Relaxed surfaces of CoNi (Pmma)

Miller indices refer to the conventional cell with roughly a = 4.0 Å, b = 2.4 Å, c = 4.4 Å. A slab's termination, or an adsorbate's site, needn't be the most stable one. Unless it was free, the lattice is the bulk crystal's, which may come from another functional.

A (100) slab (6 Co and 6 Ni atoms, net moment 15.8 μB), relaxed in r2SCAN:
12
Lattice="2.4367 0 0 0 4.3533 0 0 0 24.0375" pbc="T T F"
Ni 1.218 2.886 7.035
Co 0 0.695 7.07
Ni 1.218 1.486 9.013
Co 0 3.651 9.008
Co 0 0.688 11.016
Ni 1.218 2.867 11.018
Ni 1.218 1.487 13.019
Co 0 3.666 13.021
Co 0 0.702 15.03
Ni 1.218 2.867 15.024
Ni 1.218 1.468 17.002
Co 0 3.658 16.967

A (001) slab (6 Co and 6 Ni atoms, net moment 15.7 μB), relaxed in r2SCAN:
12
Lattice="2.4367 0 0 0 4.007 0 0 0 25.7011" pbc="T T F"
Ni 1.218 3.005 7.137
Co 0 1.002 7.773
Co 0 3.005 9.203
Ni 1.218 1.002 9.98
Ni 1.218 3.005 11.376
Co 0 1.002 12.157
Co 0 3.005 13.544
Ni 1.218 1.002 14.325
Ni 1.218 3.005 15.722
Co 0 1.002 16.498
Co 0 3.005 17.928
Ni 1.218 1.002 18.564

A (011) slab (10 Co and 10 Ni atoms, net moment 26.4 μB), relaxed in r2SCAN:
20
Lattice="4.007 0 0 0 4.9889 0 0 0 23.1994" pbc="T T F"
Co 3.005 0.605 7.145
Ni 3.005 3.09 7.109
Co 1.002 1.864 7.683
Ni 1.002 4.353 7.656
Ni 3.005 1.902 9.163
Co 3.005 4.374 9.154
Co 1.002 0.616 9.783
Ni 1.002 3.116 9.806
Ni 3.005 0.694 11.275
Co 3.005 3.192 11.277
Ni 1.002 1.914 11.924
Co 1.002 4.405 11.922
Co 3.005 1.992 13.417
Ni 3.005 4.482 13.394
Ni 1.002 0.707 14.036
Co 1.002 3.223 14.045
Co 3.005 0.744 15.516
Ni 3.005 3.244 15.543
Co 1.002 2.004 16.055
Ni 1.002 4.507 16.091

A (111) slab (12 Co and 12 Ni atoms, net moment 31.7 μB), relaxed in r2SCAN:
24
Lattice="4.6897 0 0 1.2661 4.8255 0 0 0 23.7554" pbc="T T F"
Co 3.387 2.215 7.079
Ni 4.014 4.637 7.064
Co 0.394 0.521 7.369
Ni 1.032 2.938 7.366
Co 2.114 1.303 8.868
Ni 2.75 3.724 8.892
Ni 4.463 2.02 9.237
Co 5.098 4.429 9.214
Co 0.854 0.402 10.764
Ni 1.49 2.817 10.77
Ni 3.198 1.116 11.109
Co 3.833 3.53 11.112
Ni 4.915 1.913 12.646
Co 5.547 4.325 12.643
Ni 1.933 0.212 12.986
Co 2.57 2.627 12.991
Ni 3.65 1.009 14.519
Co 4.281 3.426 14.542
Co 1.31 1.726 14.888
Ni 1.94 4.13 14.864
Ni 2.392 0.091 16.389
Co 3.03 2.508 16.386
Co 4.726 0.814 16.676
Ni 5.366 3.218 16.691
